Relaxed structures from a DFT study of an adlayer of N(CH3)2 on Al/Rh-terminated RhAl(110)

They can include metastable forms and reference structures, such as a clean host or a free molecule. Learned potentials proposed many of the starting structures, and made any amorphous part.

A slab (Al32C16H48N8Rh32), relaxed in rev-vdW-DF2 with the first 32 atoms held:
136
Lattice="10.3569 0 0 -3.4523 9.7646 0 0 0 25" pbc="T T F"
Rh 0.863 1.221 6
Al 3.452 1.221 6
Rh 6.042 1.221 6
Al 8.631 1.221 6
Al 0 3.662 6
Rh 2.589 3.662 6
Al 5.178 3.662 6
Rh 7.768 3.662 6
Rh -0.863 6.103 6
Al 1.726 6.103 6
Rh 4.315 6.103 6
Al 6.905 6.103 6
Al -1.726 8.544 6
Rh 0.863 8.544 6
Al 3.452 8.544 6
Rh 6.042 8.544 6
Al 0 0 8.114
Rh 2.589 0 8.114
Al 5.178 0 8.114
Rh 7.768 0 8.114
Rh -0.863 2.441 8.114
Al 1.726 2.441 8.114
Rh 4.315 2.441 8.114
Al 6.905 2.441 8.114
Al -1.726 4.882 8.114
Rh 0.863 4.882 8.114
Al 3.452 4.882 8.114
Rh 6.042 4.882 8.114
Rh -2.589 7.324 8.114
Al 0 7.324 8.114
Rh 2.589 7.324 8.114
Al 5.179 7.324 8.114
Rh 7.742 3.667 10.148
Al 3.464 1.175 10.231
Rh 6.03 1.24 10.168
Al 8.651 1.233 10.171
Al -0.015 3.668 10.235
Rh 2.543 3.692 10.201
Al 5.159 3.666 10.199
Rh -0.842 6.079 10.169
Al 6.948 6.074 10.237
Rh 0.887 8.533 10.178
Rh 6.109 8.508 10.194
Al 3.42 8.552 10.196
Rh 0.902 1.221 10.26
Al 1.701 6.116 10.278
Rh 4.277 6.134 10.285
Al -1.661 8.515 10.259
Rh 7.782 0.008 12.057
Rh 4.097 2.514 12.142
Rh 9.218 2.623 12.178
Rh 6.108 4.815 12.216
Rh 0.691 4.973 12.273
Rh -2.344 7.15 12.268
Al 5.399 7.283 12.316
Rh 2.418 7.575 12.327
Rh -0.529 9.518 12.318
Al -3.346 9.679 12.258
Al 6.703 2.276 12.43
Al 3.492 4.903 12.495
Al 1.659 2.483 12.851
Al 0.04 7.214 13.338
Al 8.402 4.758 13.385
H 3.964 1.635 13.741
H 3.594 7.451 13.66
H 8.45 0.231 13.786
N 0.558 1.016 13.768
H 1.673 5.109 13.766
H 8.951 1.88 13.931
N 5.799 8.021 14.018
H -1.48 9.247 14.07
Al 1.954 9.387 14.107
N 6.064 1.483 14.187
H 4.876 3.261 14.184
N 3.826 5.437 14.325
C 4.793 2.177 14.36
H 0.068 4.415 14.44
C -0.438 1.798 14.499
C 3.223 6.723 14.483
C 5.052 9.127 14.493
C 1.511 0.341 14.634
C 1.176 4.448 14.575
H 2.133 6.698 14.595
H -0.098 2.786 14.749
N 1.873 3.224 14.695
H -1.984 7.574 14.826
H 4.022 8.876 14.788
H 6.827 6.468 14.884
H 2.312 0.99 14.98
H 6.111 4.697 15.044
H 7.535 2.562 15.233
C 6.196 7.289 15.189
N 8.18 4.44 15.295
N -0.011 7.133 15.267
H 9.634 1.333 15.45
C 6.891 1.695 15.391
H 4.378 2.038 15.365
H 1.304 5.114 15.427
H 3.578 7.239 15.382
H 5.521 9.52 15.406
H -2.445 9.673 15.513
H 7.503 0.838 15.631
C 3.895 4.916 15.692
H 5.335 6.91 15.749
C -1.359 7.371 15.7
H 4.186 3.876 15.764
C 6.849 4.585 15.848
H 6.741 7.939 15.896
N 1.971 9.234 16.046
H 3.42 0.137 16.123
C 1.873 2.786 16.091
H 2.93 5.022 16.202
H -1.791 6.499 16.212
H 6.251 1.858 16.267
H -0.305 4.035 16.271
H 4.599 5.503 16.305
H 1.048 2.105 16.382
H 2.804 2.277 16.381
H 1.779 6.783 16.421
H -1.426 8.225 16.406
H 6.561 3.725 16.473
C -1.374 4.077 16.456
H 6.783 5.452 16.536
C 0.694 6.797 16.5
C 4.316 0.079 16.748
H 3.895 8.52 16.692
H 1.781 3.653 16.769
H 8.672 3.086 16.858
H 0.355 5.826 16.903
H 4.552 1.105 17.128
C 2.969 8.973 17.065
H -1.536 4.793 17.29
H 0.444 7.522 17.292
H 6.721 0.134 17.611
H 0.583 9.277 17.66
H 2.569 8.284 17.843

A slab (Al32C16H48N8Rh32), relaxed in rev-vdW-DF2 with the first 32 atoms held:
136
Lattice="10.3569 0 0 -3.4523 9.7646 0 0 0 25" pbc="T T F"
Rh 0.863 1.221 6
Al 3.452 1.221 6
Rh 6.042 1.221 6
Al 8.631 1.221 6
Al 0 3.662 6
Rh 2.589 3.662 6
Al 5.178 3.662 6
Rh 7.768 3.662 6
Rh -0.863 6.103 6
Al 1.726 6.103 6
Rh 4.315 6.103 6
Al 6.905 6.103 6
Al -1.726 8.544 6
Rh 0.863 8.544 6
Al 3.452 8.544 6
Rh 6.042 8.544 6
Al 0 0 8.114
Rh 2.589 0 8.114
Al 5.178 0 8.114
Rh 7.768 0 8.114
Rh -0.863 2.441 8.114
Al 1.726 2.441 8.114
Rh 4.315 2.441 8.114
Al 6.905 2.441 8.114
Al -1.726 4.882 8.114
Rh 0.863 4.882 8.114
Al 3.452 4.882 8.114
Rh 6.042 4.882 8.114
Rh -2.589 7.324 8.114
Al 0 7.324 8.114
Rh 2.589 7.324 8.114
Al 5.179 7.324 8.114
Rh 0.856 1.221 10.207
Al 3.457 1.225 10.193
Rh 6.044 1.215 10.207
Al 8.633 1.226 10.194
Al 0.005 3.666 10.194
Rh 2.592 3.656 10.207
Al 5.181 3.667 10.194
Rh 7.761 3.662 10.208
Rh -0.86 6.097 10.208
Al 1.729 6.108 10.193
Rh 4.309 6.104 10.207
Al 6.909 6.107 10.193
Al -1.724 8.55 10.193
Rh 0.856 8.545 10.208
Al 3.457 8.548 10.193
Rh 6.045 8.538 10.207
Rh 2.627 0.003 12.166
Rh 7.756 0.037 12.166
Rh -0.824 2.442 12.166
Rh 4.303 2.479 12.167
Rh 0.853 4.919 12.167
Rh 6.08 4.884 12.166
Rh 2.629 7.325 12.166
Rh -2.602 7.361 12.166
Al 5.136 0.051 12.728
Al 6.966 2.419 12.727
Al 1.685 2.492 12.729
Al 3.515 4.86 12.729
Al 8.59 4.933 12.726
Al 0.061 7.302 12.726
Al 5.137 7.374 12.729
Al -3.391 9.743 12.729
H 8.463 0.115 13.839
H 2.462 0.694 13.84
H 5.01 2.554 13.84
H -0.987 3.135 13.839
H 1.56 4.996 13.84
H 5.917 5.576 13.841
H -1.893 7.437 13.839
H 2.465 8.019 13.838
N 4.902 0.551 14.601
H 9.483 1.443 14.553
C 4.455 1.908 14.612
H 3.377 2.099 14.554
N 7.516 2.366 14.599
C 8.945 2.397 14.61
N 1.452 2.993 14.601
H 6.031 3.884 14.554
C 1.004 4.35 14.611
H -0.075 4.54 14.551
N 4.064 4.808 14.602
C 5.493 4.838 14.613
N 8.357 5.433 14.599
H 2.578 6.325 14.551
C 7.908 6.79 14.61
H 6.83 6.98 14.552
N 0.611 7.25 14.598
C 2.04 7.279 14.608
N 4.903 7.876 14.601
H -0.875 8.767 14.552
C 4.455 9.233 14.611
H 3.377 9.422 14.552
N -2.843 9.689 14.602
C -1.414 9.72 14.612
H 8.237 0.002 15.508
H 2.431 0.445 15.51
H 4.786 2.442 15.509
H -1.02 2.886 15.508
H 1.333 4.884 15.509
H 5.886 5.326 15.511
H -2.118 7.323 15.507
H 2.433 7.769 15.505
C 4.785 0.038 15.963
C 7.071 2.082 15.96
C 1.333 2.48 15.963
C 3.619 4.527 15.964
C 8.24 4.92 15.961
C 0.167 6.968 15.96
C 4.784 7.364 15.962
C -3.286 9.407 15.964
H 6.694 1.072 16.092
H 0.504 1.789 16.097
H 3.247 3.514 16.1
H 7.412 4.229 16.095
H -0.208 5.956 16.094
H 3.953 6.676 16.098
H 6.701 8.394 16.101
H 0.5 9.116 16.099
H 9.735 0.322 16.331
H 2.239 1.967 16.332
H 6.288 2.767 16.331
H -1.21 4.408 16.329
H 2.832 5.208 16.33
H 5.689 6.848 16.331
H -0.618 7.651 16.328
H 2.237 9.286 16.33
H 4.615 0.874 16.666
H 7.918 2.192 16.663
H 1.158 3.316 16.665
H 4.464 4.644 16.667
H 8.064 5.755 16.664
H 1.013 7.08 16.663
H 4.613 8.2 16.665
H -2.44 9.526 16.667

A slab (Al32C16H48N8Rh32), relaxed in rev-vdW-DF2 with the first 32 atoms held:
136
Lattice="10.3569 0 0 -3.4523 9.7646 0 0 0 25" pbc="T T F"
Rh 0.863 1.221 6
Al 3.452 1.221 6
Rh 6.042 1.221 6
Al 8.631 1.221 6
Al 0 3.662 6
Rh 2.589 3.662 6
Al 5.178 3.662 6
Rh 7.768 3.662 6
Rh -0.863 6.103 6
Al 1.726 6.103 6
Rh 4.315 6.103 6
Al 6.905 6.103 6
Al -1.726 8.544 6
Rh 0.863 8.544 6
Al 3.452 8.544 6
Rh 6.042 8.544 6
Al 0 0 8.114
Rh 2.589 0 8.114
Al 5.178 0 8.114
Rh 7.768 0 8.114
Rh -0.863 2.441 8.114
Al 1.726 2.441 8.114
Rh 4.315 2.441 8.114
Al 6.905 2.441 8.114
Al -1.726 4.882 8.114
Rh 0.863 4.882 8.114
Al 3.452 4.882 8.114
Rh 6.042 4.882 8.114
Rh -2.589 7.324 8.114
Al 0 7.324 8.114
Rh 2.589 7.324 8.114
Al 5.179 7.324 8.114
Rh 7.742 3.669 10.148
Al 3.465 1.177 10.231
Rh 6.03 1.242 10.168
Al 8.651 1.235 10.17
Al -0.014 3.67 10.235
Rh 2.543 3.693 10.201
Al 5.16 3.668 10.199
Rh -0.842 6.081 10.169
Al 6.949 6.075 10.237
Rh 0.887 8.534 10.178
Rh 6.109 8.509 10.195
Al 3.42 8.554 10.195
Rh 0.903 1.222 10.259
Al 1.702 6.118 10.277
Rh 4.278 6.136 10.285
Al -1.66 8.518 10.26
Rh 7.782 0.012 12.056
Rh 4.099 2.517 12.142
Rh 9.22 2.625 12.177
Rh 6.11 4.819 12.215
Rh 0.693 4.976 12.273
Rh -2.342 7.154 12.268
Al 5.4 7.287 12.316
Rh 2.421 7.579 12.326
Rh -0.525 9.522 12.32
Al -3.344 9.682 12.26
Al 6.706 2.281 12.428
Al 3.494 4.908 12.495
Al 1.661 2.491 12.851
Al 0.044 7.22 13.334
Al 8.406 4.761 13.38
H 3.968 1.651 13.747
H 3.599 7.461 13.658
H 8.449 0.24 13.783
N 0.563 1.024 13.767
H 1.676 5.119 13.765
H 8.955 1.891 13.93
N 5.804 8.031 14.015
H -1.474 9.257 14.071
Al 1.953 9.398 14.1
N 6.07 1.492 14.186
H 4.885 3.273 14.185
N 3.832 5.447 14.324
C 4.801 2.19 14.362
H 0.072 4.426 14.442
C -0.433 1.808 14.497
C 3.229 6.732 14.481
C 5.055 9.136 14.49
C 1.516 0.351 14.633
C 1.18 4.459 14.575
H 2.138 6.708 14.594
H -0.09 2.794 14.749
N 1.877 3.234 14.695
H -1.98 7.578 14.816
H 4.027 8.883 14.79
H 6.828 6.477 14.885
H 2.317 1.002 14.976
H 6.115 4.709 15.036
H 7.544 2.568 15.23
C 6.201 7.301 15.188
N 8.182 4.448 15.291
N -0.007 7.139 15.262
H 9.638 1.342 15.448
C 6.898 1.702 15.389
H 4.389 2.051 15.369
H 1.309 5.125 15.426
H 3.583 7.249 15.38
H 5.526 9.531 15.402
H -2.436 9.684 15.513
H 7.508 0.843 15.627
C 3.901 4.928 15.692
C -1.356 7.375 15.691
H 4.186 3.886 15.764
C 6.851 4.593 15.841
H 5.34 6.929 15.753
H 6.751 7.952 15.89
N 1.972 9.242 16.04
H 3.421 0.144 16.114
C 1.877 2.798 16.091
H 2.937 5.038 16.203
H -1.79 6.503 16.202
H 6.26 1.866 16.266
H -0.304 4.043 16.268
H 4.608 5.512 16.303
H 1.052 2.116 16.382
H 2.807 2.288 16.381
H 1.782 6.796 16.419
H -1.425 8.229 16.398
H 6.56 3.732 16.463
C -1.373 4.087 16.452
H 6.785 5.459 16.532
C 0.697 6.806 16.497
C 4.316 0.087 16.74
H 3.897 8.533 16.688
H 1.785 3.665 16.769
H 8.672 3.096 16.856
H 0.36 5.835 16.901
H 4.551 1.113 17.119
C 2.969 8.983 17.061
H -1.534 4.803 17.285
H 0.445 7.531 17.287
H 6.716 0.145 17.607
H 0.583 9.287 17.654
H 2.57 8.294 17.837
